Relaxed structures from a DFT study of the 180° domain wall on (010) in polar orthorhombic (Pca21) Zr0.821Ti0.179O2

They can include metastable forms and reference structures, such as a clean host or a free molecule. Learned potentials proposed many of the starting structures, and made any amorphous part.

The alloy with the wall at one place (O112Ti10Zr46), relaxed in r2SCAN+rVV10:
168
Lattice="5.0405 5.2762 -0.0032 -5.0405 5.2762 0.0001 -0.0108 -0.0102 34.9481" pbc="T T T"
O -1.22 1.398 0.163
O -3.732 6.56 0.217
O 1.31 6.556 0.213
O -1.201 6.674 0.213
Zr 0.074 2.838 1.145
Zr -2.438 5.127 1.152
Zr 2.599 5.144 1.166
Zr 0.101 8.095 1.183
O -3.054 3.302 2.089
O 1.945 3.347 2.133
O -0.589 4.604 2.14
O -0.541 9.906 2.302
O -0.533 1.935 2.866
O -3.166 5.959 2.889
O 1.915 5.968 2.866
O -0.594 7.242 2.881
Ti 0.173 0.265 3.766
Zr 2.611 7.735 3.828
Zr 0.094 5.443 3.868
Zr -2.42 7.789 3.87
O -3.797 4.134 4.744
O -1.205 3.83 4.812
O 1.339 4.098 4.894
O -1.235 9.049 4.991
O 3.924 6.402 5.107
O 1.347 1.464 5.183
O -1.177 6.448 5.203
O 1.362 6.742 5.207
Zr -2.524 5.118 6.128
Zr 0.061 2.793 6.191
Zr 2.645 5.145 6.237
Zr 0.037 8.05 6.243
O -3.195 3.359 7.138
O -0.729 4.54 7.163
O 1.858 3.325 7.31
O -0.595 9.887 7.338
O -0.772 1.878 7.784
O -3.278 6.006 7.827
O 1.685 6.001 7.796
O -0.841 7.221 7.896
Ti 0.154 0.296 8.767
Ti -2.541 7.732 8.833
Zr 2.497 7.702 8.802
Zr -0.128 5.43 8.865
O -1.386 3.816 9.806
O 1.134 4.13 9.837
O -3.926 4.242 9.843
O -1.47 8.932 9.848
O 1.224 1.586 10.002
O 3.814 6.378 10.085
O 1.213 6.737 10.17
O -1.399 6.38 10.257
Zr -0.06 2.787 11.101
Zr 2.476 5.085 11.091
Zr -0.087 8.075 11.127
Ti -2.558 5.034 11.182
O 4.25 4.532 12.139
O -0.847 4.585 12.106
O 1.832 8.619 12.051
O 1.698 3.352 12.172
O -3.252 5.934 12.663
O -0.742 1.913 12.828
O 1.768 5.947 12.833
O -0.712 7.237 12.889
Zr -0.092 0.135 13.807
Zr -0.074 5.413 13.793
Zr -2.593 7.73 13.793
Zr 2.448 7.713 13.781
O 1.154 9.149 14.717
O 1.147 3.871 14.85
O -1.355 3.98 14.757
O 3.652 3.984 14.825
O 1.204 1.331 15.118
O -1.328 6.501 15.193
O 3.717 6.508 15.188
O 1.198 6.621 15.211
Zr -2.6 5.062 16.112
Zr -0.1 8.046 16.132
Zr -0.09 2.763 16.167
Zr 2.407 5.089 16.186
O -1.949 3.279 17.084
O 0.598 9.829 17.069
O 3.059 3.27 17.258
O 0.506 4.616 17.251
O 0.706 1.942 17.845
O -1.914 5.943 17.847
O 3.195 5.943 17.806
O 0.575 7.197 17.835
Ti -0.228 5.557 18.696
Zr -0.022 0.115 18.82
Ti -2.649 7.681 18.801
Zr 2.448 7.672 18.789
O -1.111 4.157 19.74
O 1.308 9.061 19.787
O 1.431 3.588 19.904
O 3.834 4.111 19.854
O -1.322 1.437 20.138
O 1.121 6.306 20.05
O -1.374 6.79 20.055
O -3.82 6.359 20.151
Zr -2.441 5.093 21.135
Zr 2.491 5.077 21.123
Zr -0.021 8.026 21.107
Zr 0.035 2.704 21.162
O -1.778 3.297 22.069
O -4.179 4.446 22.206
O -1.709 8.639 22.209
O 0.727 4.505 22.264
O 3.358 5.97 22.739
O 0.758 7.081 22.722
O 0.862 1.83 22.775
O -1.62 5.955 22.813
Ti 0.047 5.403 23.732
Zr 2.491 7.701 23.747
Zr 0.028 0.091 23.784
Zr -2.399 7.695 23.861
O -1.175 4.125 24.697
O 1.333 3.705 24.817
O 3.827 4.05 24.891
O 1.307 6.242 24.909
O 1.26 8.935 24.914
O -1.258 1.44 25.126
O -3.733 6.376 25.127
O -1.141 6.761 25.28
Zr 0.03 2.771 26.083
Zr -2.447 5.084 26.119
Zr 2.498 5.108 26.11
Ti -0.032 8.177 26.235
O -1.743 3.353 27.111
O 0.7 4.576 27.087
O 0.658 9.816 27.102
O -1.742 8.579 27.316
O 0.742 7.209 27.615
O 0.824 1.94 27.791
O 3.254 6.001 27.776
O -1.88 5.964 27.856
Ti -2.567 7.656 28.698
Zr -0.007 0.172 28.807
Zr 0.044 5.456 28.759
Zr 2.561 7.76 28.777
O 1.394 3.806 29.685
O -1.196 4.111 29.75
O 1.261 9.112 29.726
O 3.809 4.271 29.968
O -1.267 6.832 30.03
O -1.22 1.525 30.108
O 1.317 6.447 30.132
O -3.749 6.497 30.136
Zr 0.101 2.828 31.058
Zr -2.483 5.134 31.083
Ti 2.518 5.105 31.119
Zr -0.042 8.132 31.106
O 0.769 4.646 32.012
O -1.771 3.37 32.079
O 3.165 3.397 32.109
O -4.282 4.605 32.093
O 3.172 5.952 32.676
O 0.691 1.977 32.832
O -1.783 6.014 32.771
O 0.663 7.288 32.838
Zr 2.552 7.77 33.728
Zr 0.036 0.179 33.762
Zr 0.055 5.462 33.752
Zr -2.479 7.761 33.801
O -1.183 3.931 34.718
O -3.703 4.042 34.729
O 1.344 4.039 34.728
O -1.168 9.211 34.806

The alloy with the wall at one place (O112Ti10Zr46), relaxed in r2SCAN+rVV10:
168
Lattice="5.0405 5.2762 0 -5.0405 5.2762 0 -0.0222 -0.0205 34.9481" pbc="T T T"
O -1.217 1.392 0.179
O 1.315 6.548 0.229
O -3.729 6.552 0.233
O -1.198 6.667 0.228
Zr 0.076 2.827 1.164
Zr -2.436 5.12 1.175
Zr 2.603 5.137 1.184
Zr 0.106 8.089 1.197
O -3.041 3.287 2.107
O 1.96 3.331 2.14
O -0.578 4.594 2.157
O -0.521 9.907 2.302
O -0.525 1.921 2.899
O -3.163 5.944 2.915
O 1.927 5.956 2.898
O -0.591 7.23 2.895
Ti 0.148 0.236 3.802
Zr 0.09 5.439 3.888
Zr 2.619 7.733 3.86
Zr -2.433 7.768 3.882
O -1.191 3.843 4.83
O -3.768 4.115 4.752
O 1.344 4.06 4.884
O -1.198 9.102 4.92
O 1.34 1.425 5.215
O 3.916 6.432 5.163
O -1.18 6.479 5.226
O 1.356 6.708 5.234
Zr 0.075 2.775 6.221
Zr -2.501 5.117 6.156
Zr 2.639 5.115 6.223
Zr 0.057 8.086 6.215
O -3.095 3.314 7.087
O -0.626 4.571 7.149
O 1.971 3.28 7.238
O -0.501 9.931 7.254
O -0.634 1.903 7.918
O -3.194 6.004 7.904
O 1.82 5.982 7.873
O -0.759 7.246 7.907
Ti -2.6 7.59 8.799
Zr 2.52 7.752 8.842
Ti -0.022 0.166 8.891
Zr -0.059 5.477 8.854
O 1.243 3.791 9.721
O 3.763 4.064 9.704
O 1.208 9.252 9.686
O -1.332 4.065 9.798
O 1.235 1.298 10.178
O -1.378 6.548 10.193
O 3.777 6.505 10.158
O 1.222 6.674 10.197
Zr 2.468 5.062 11.049
Zr -0.058 2.788 11.07
Ti -2.592 5.104 11.1
Zr -0.061 8.148 11.053
O -2.014 3.356 11.999
O -4.396 4.637 12.036
O 3.147 3.349 12.101
O 0.605 4.571 12.059
O -2.036 5.918 12.689
O 0.508 1.983 12.841
O 3.062 5.961 12.792
O 0.506 7.238 12.812
Zr -0.126 5.436 13.731
Zr 2.39 7.753 13.731
Zr -0.141 0.145 13.759
Zr 2.361 2.476 13.758
O -1.395 4.06 14.718
O 1.114 9.111 14.741
O 1.116 3.837 14.82
O 3.624 4.064 14.828
O 1.118 1.183 15.13
O 1.113 6.465 15.14
O -1.415 6.698 15.079
O 3.642 6.708 15.126
Zr -2.632 5.097 16.089
Zr -0.134 8.052 16.118
Zr -0.123 2.763 16.153
Zr 2.377 5.127 16.166
O -1.92 3.332 17.086
O 0.637 9.802 17.101
O 3.092 3.312 17.266
O 0.544 4.603 17.253
O 3.26 5.992 17.738
O 0.753 1.94 17.806
O -1.847 5.99 17.774
O 0.641 7.178 17.768
Ti -0.206 5.56 18.672
Zr -0.015 0.125 18.803
Ti -2.642 7.699 18.774
Zr 2.456 7.696 18.763
O -1.1 4.183 19.724
O 1.318 9.058 19.791
O 1.446 3.592 19.898
O 3.847 4.143 19.86
O 1.129 6.309 20.018
O -1.364 6.811 20.023
O -1.32 1.463 20.111
O -3.811 6.361 20.131
Zr -2.43 5.106 21.124
Zr 2.496 5.097 21.115
Zr -0.018 8.034 21.098
Zr 0.047 2.708 21.151
O -1.75 3.317 22.065
O -4.151 4.446 22.211
O -1.687 8.658 22.212
O 0.748 4.505 22.26
O 3.385 5.992 22.723
O 0.791 7.079 22.694
O 0.888 1.831 22.757
O -1.593 5.975 22.792
Ti 0.057 5.405 23.72
Zr 2.501 7.715 23.737
Zr 0.036 0.095 23.774
Zr -2.389 7.705 23.855
O -1.167 4.14 24.694
O 1.342 3.702 24.82
O 3.835 4.065 24.893
O 1.318 6.24 24.889
O 1.268 8.931 24.92
O -1.252 1.453 25.117
O -3.726 6.375 25.117
O -1.134 6.774 25.277
Zr 0.036 2.773 26.085
Zr -2.439 5.092 26.119
Zr 2.502 5.118 26.108
Ti -0.026 8.185 26.238
O -1.731 3.361 27.113
O -4.369 4.543 27.11
O 0.71 4.579 27.089
O -1.731 8.586 27.325
O 0.755 7.209 27.611
O 0.837 1.939 27.789
O 3.267 6.008 27.776
O -1.866 5.969 27.855
Ti -2.559 7.658 28.7
Zr -0.002 0.173 28.812
Zr 0.052 5.457 28.764
Zr 2.567 7.766 28.781
O 1.4 3.802 29.692
O 1.266 9.109 29.738
O -1.19 4.117 29.759
O 3.817 4.279 29.983
O -1.26 6.836 30.034
O -1.211 1.534 30.105
O 1.325 6.445 30.137
O -3.743 6.493 30.142
Zr 0.107 2.825 31.068
Zr -2.478 5.133 31.093
Ti 2.52 5.102 31.133
Zr -0.037 8.13 31.118
O 0.776 4.642 32.025
O -1.763 3.367 32.091
O 3.171 3.393 32.122
O -4.273 4.599 32.108
O 3.181 5.95 32.688
O 0.697 1.971 32.842
O -1.776 6.011 32.782
O 0.67 7.282 32.85
Zr 2.557 7.767 33.743
Zr 0.041 0.172 33.777
Zr 0.058 5.455 33.767
Zr -2.475 7.755 33.814
O -1.19 3.913 34.736
O -3.709 4.024 34.747
O 1.334 4.02 34.745
O -1.176 9.195 34.817

The alloy with the wall at one place (O112Ti10Zr46), relaxed in r2SCAN+rVV10:
168
Lattice="5.0405 5.2762 0 -5.0405 5.2762 0 -0.0222 -0.0205 34.9481" pbc="T T T"
O -1.138 1.393 0.147
O 1.392 6.549 0.197
O -3.65 6.554 0.201
O -1.119 6.668 0.197
Zr 0.159 2.835 1.13
Zr -2.351 5.121 1.138
Zr 2.685 5.137 1.151
Zr 0.188 8.09 1.169
O -2.963 3.297 2.075
O 2.034 3.344 2.124
O -0.5 4.6 2.129
O -0.448 9.9 2.294
O -0.437 1.929 2.849
O -3.069 5.958 2.875
O 2.013 5.967 2.854
O -0.497 7.235 2.868
Zr -2.324 2.456 3.818
Ti -4.764 5.536 3.752
Zr 0.202 5.436 3.857
Zr -2.314 7.787 3.861
O -3.689 4.131 4.733
O -1.093 3.822 4.805
O 1.451 4.101 4.893
O -1.127 9.039 4.988
O -1.005 1.118 5.093
O -1.064 6.44 5.194
O -3.582 6.739 5.174
O 1.475 6.741 5.194
Zr -2.41 5.111 6.118
Zr 0.175 2.791 6.184
Zr 2.768 5.146 6.237
Zr 0.153 8.045 6.236
O -3.086 3.355 7.134
O -0.626 4.525 7.173
O 1.963 3.332 7.32
O -0.48 9.876 7.344
O -0.662 1.86 7.76
O -3.151 5.998 7.812
O 1.797 5.999 7.793
O -0.72 7.209 7.889
Ti -4.748 5.565 8.768
Ti -2.396 7.724 8.81
Zr 2.637 7.7 8.792
Zr 0 5.422 8.868
O -1.257 3.787 9.84
O 1.242 4.182 9.901
O -3.801 4.265 9.863
O -1.362 8.909 9.867
O 1.343 1.633 9.953
O 3.958 6.358 10.08
O 1.355 6.769 10.159
O -1.266 6.345 10.267
Zr 0.089 2.778 11.116
Zr 2.618 5.107 11.112
Zr 0.043 8.064 11.133
Ti -2.41 5.01 11.222
O -3.135 3.362 12.111
O 1.792 3.383 12.235
O -0.775 4.533 12.199
O -0.687 9.778 12.182
O -3.143 5.969 12.63
O -0.623 1.879 12.809
O 1.899 5.987 12.821
O -0.58 7.182 12.861
Zr 0.106 0.121 13.802
Zr 0.142 5.391 13.819
Zr -2.376 7.749 13.791
Zr 2.648 7.752 13.805
O -3.623 4.065 14.787
O -1.122 9.086 14.816
O -1.096 3.801 14.884
O 1.417 4.06 14.906
O -3.624 6.682 15.13
O -1.112 1.178 15.189
O -1.106 6.438 15.202
O 1.413 6.696 15.19
Zr 0.171 2.757 16.205
Zr -2.381 5.098 16.191
Zr 2.669 5.106 16.221
Zr 0.131 8.034 16.179
O -3.051 3.308 17.14
O -0.487 9.854 17.106
O -0.481 4.595 17.238
O 2.071 3.24 17.254
O -0.635 1.897 17.85
O 1.832 5.927 17.889
O -3.083 6.009 17.878
O -0.588 7.163 17.907
Zr 0.103 0.143 18.847
Ti 0.006 5.524 18.78
Ti -2.483 7.703 18.87
Zr 2.586 7.695 18.86
O -1.158 4.073 19.737
O -1.244 9.219 19.696
O 1.327 3.805 19.765
O 1.32 9.14 19.765
O -1.217 6.536 20.124
O -1.183 1.212 20.201
O -3.678 6.639 20.165
O 1.277 6.564 20.184
Zr 0.061 2.789 21.136
Zr 2.538 5.04 21.086
Zr -2.428 5.083 21.127
Zr 0.019 8.034 21.095
O -1.859 3.236 22.019
O -4.302 4.527 22.107
O -1.815 8.561 22.089
O 0.664 4.581 22.213
O 0.753 1.888 22.809
O 3.241 5.897 22.81
O 0.625 7.154 22.831
O -1.723 5.899 22.873
Zr 0.022 0.119 23.782
Ti 0.033 5.446 23.757
Zr -2.412 7.694 23.836
Zr 2.5 7.676 23.761
O -1.164 4.096 24.682
O 1.339 3.764 24.765
O -1.197 9.286 24.843
O 1.28 8.985 24.857
O 1.286 6.312 24.992
O -1.242 1.416 25.133
O -3.723 6.417 25.124
O -1.145 6.73 25.256
Zr 0.058 2.787 26.058
Zr -2.441 5.078 26.095
Zr 2.537 5.091 26.093
Ti 0.023 8.125 26.176
O -1.729 3.339 27.08
O 0.731 4.563 27.07
O 0.668 9.796 27.061
O -1.724 8.549 27.268
O 0.757 7.211 27.612
O 0.839 1.932 27.771
O -1.86 5.94 27.839
O 3.27 5.975 27.772
Zr 0.087 5.452 28.747
Ti -2.534 7.639 28.662
Zr 0.037 0.158 28.779
Zr 2.605 7.748 28.766
O 1.445 3.795 29.662
O -1.146 4.099 29.729
O 1.312 9.105 29.705
O 3.864 4.263 29.949
O -1.221 6.825 30.005
O -1.172 1.514 30.091
O 1.364 6.44 30.118
O -3.703 6.483 30.111
Zr 0.159 2.816 31.038
Zr -2.429 5.13 31.063
Ti 2.58 5.098 31.104
Zr 0.013 8.12 31.086
O 0.835 4.635 31.994
O -1.707 3.364 32.06
O 3.23 3.392 32.093
O -4.219 4.594 32.074
O 3.241 5.944 32.663
O -1.709 6.007 32.749
O 0.765 1.968 32.811
O 0.734 7.283 32.82
Zr 0.113 0.173 33.748
Zr -2.413 2.488 33.715
Zr 0.133 5.456 33.734
Zr -2.401 7.753 33.786
O -1.112 3.915 34.701
O -3.632 4.027 34.713
O 1.415 4.022 34.713
O -1.097 9.194 34.791

The alloy with the wall at one place (O112Ti10Zr46), relaxed in r2SCAN+rVV10:
168
Lattice="5.0405 5.2762 0 -5.0405 5.2762 0 -0.0222 -0.0205 34.9481" pbc="T T T"
O -1.179 1.394 0.149
O 1.351 6.548 0.196
O -3.69 6.555 0.201
O -1.16 6.67 0.198
Zr 0.122 2.836 1.123
Zr -2.387 5.12 1.131
Zr 2.647 5.136 1.143
Zr 0.152 8.09 1.162
O -2.995 3.295 2.071
O 2.002 3.343 2.123
O -0.533 4.6 2.126
O -0.478 9.9 2.29
O -0.463 1.928 2.849
O -3.097 5.957 2.873
O 1.987 5.967 2.853
O -0.522 7.234 2.866
Ti -4.791 5.535 3.743
Zr -2.349 2.457 3.811
Zr 0.178 5.435 3.85
Zr -2.338 7.786 3.854
O -3.71 4.127 4.731
O -1.115 3.823 4.801
O 1.429 4.099 4.889
O -1.147 9.041 4.982
O -1.025 1.121 5.093
O -1.083 6.441 5.192
O -3.6 6.736 5.173
O 1.455 6.738 5.192
Zr -2.426 5.107 6.109
Zr 0.157 2.79 6.174
Zr 2.75 5.143 6.228
Zr 0.138 8.047 6.227
O -3.097 3.35 7.128
O -0.638 4.523 7.169
O 1.953 3.329 7.316
O -0.49 9.876 7.34
O -0.66 1.862 7.761
O -3.151 5.995 7.809
O 1.797 5.994 7.793
O -0.72 7.207 7.889
Ti -4.748 5.564 8.76
Ti -2.397 7.72 8.797
Zr 2.636 7.698 8.783
Zr 0 5.416 8.861
O -1.259 3.78 9.842
O 1.347 1.632 9.947
O 1.238 4.183 9.905
O -3.803 4.264 9.86
O -1.367 8.898 9.868
O 3.962 6.35 10.075
O 1.36 6.768 10.154
O -1.26 6.332 10.267
Zr 0.094 2.773 11.109
Zr 2.624 5.104 11.105
Zr 0.046 8.058 11.126
Ti -2.407 5.004 11.213
O -3.143 3.362 12.114
O -0.787 4.513 12.215
O -0.692 9.763 12.185
O 1.781 3.392 12.251
O -3.136 5.972 12.615
O -0.612 1.864 12.796
O 1.914 5.989 12.812
O -0.57 7.166 12.85
Zr -2.363 2.477 13.792
Zr -4.907 5.388 13.788
Zr 0.174 5.375 13.807
Zr -2.351 7.747 13.781
O -3.592 4.068 14.788
O -1.096 9.072 14.819
O -1.062 3.771 14.91
O 1.441 4.069 14.929
O -3.59 6.688 15.117
O -1.077 1.153 15.173
O -1.069 6.408 15.187
O 1.448 6.708 15.175
Zr 0.205 2.732 16.221
Zr -2.342 5.077 16.183
Zr 2.697 5.119 16.223
Zr 0.156 8.026 16.167
O -0.53 9.818 17.146
O -3.099 3.325 17.174
O 2.047 3.256 17.307
O -0.524 4.539 17.34
O -0.675 1.866 17.811
O -3.116 5.987 17.811
O 1.811 5.942 17.861
O -0.63 7.151 17.853
Ti -2.274 7.592 18.738
Zr 0.126 0.149 18.835
Ti 0.171 5.42 18.836
Zr 2.619 7.731 18.876
O -3.73 4.058 19.827
O 1.2 4.201 19.844
O -1.29 8.991 19.756
O -1.217 3.747 19.927
O -1.08 6.351 20.103
O -3.575 6.759 20.099
O 3.92 6.403 20.199
O 1.374 6.711 20.198
Zr 0.04 8.027 21.137
Zr 0.144 2.767 21.168
Zr -2.392 5.085 21.169
Zr 2.556 5.084 21.165
O -3.141 3.3 22.13
O 1.987 3.262 22.093
O -0.629 9.788 22.142
O -0.531 4.593 22.26
O -0.637 1.898 22.845
O -3.157 5.929 22.856
O 1.828 5.896 22.91
O -0.593 7.115 22.874
Zr 0.043 0.125 23.835
Ti 0.023 5.47 23.817
Zr 2.533 7.696 23.823
Zr -2.435 7.714 23.854
O 1.269 3.919 24.697
O -1.222 4.064 24.714
O 1.267 9.112 24.793
O -1.21 9.2 24.861
O -1.151 6.535 25.226
O 3.817 6.503 25.186
O -3.722 6.647 25.187
O 1.262 6.663 25.212
Zr 0.018 2.84 26.062
Zr -2.496 5.086 26.105
Zr 2.525 5.071 26.12
Ti 0.087 8.058 26.111
O 0.646 4.601 27.05
O 0.591 9.791 27.022
O -1.825 3.306 27.053
O -1.883 8.53 27.235
O 0.631 7.258 27.705
O 0.709 1.957 27.81
O 3.161 5.949 27.819
O -1.962 5.93 27.864
Ti -2.614 7.642 28.659
Zr -0.016 0.152 28.771
Zr 0.03 5.472 28.765
Zr 2.547 7.745 28.783
O 1.387 3.815 29.663
O -1.201 4.086 29.718
O 1.264 9.12 29.707
O 3.811 4.246 29.932
O -1.282 6.812 30.023
O -1.236 1.491 30.114
O -3.768 6.485 30.119
O 1.306 6.455 30.142
Zr 0.104 2.817 31.036
Zr -2.481 5.135 31.058
Ti 2.54 5.101 31.097
Zr -0.037 8.12 31.082
O 0.783 4.636 31.991
O -1.761 3.366 32.055
O 3.179 3.397 32.087
O -4.275 4.596 32.072
O 3.188 5.941 32.672
O 0.714 1.974 32.813
O -1.764 6.004 32.755
O 0.68 7.289 32.826
Zr 0.07 0.176 33.746
Zr 0.089 5.457 33.728
Zr 2.583 7.762 33.711
Zr -2.444 7.753 33.781
O -1.153 3.914 34.698
O -3.673 4.028 34.711
O 1.373 4.022 34.711
O -1.138 9.194 34.788
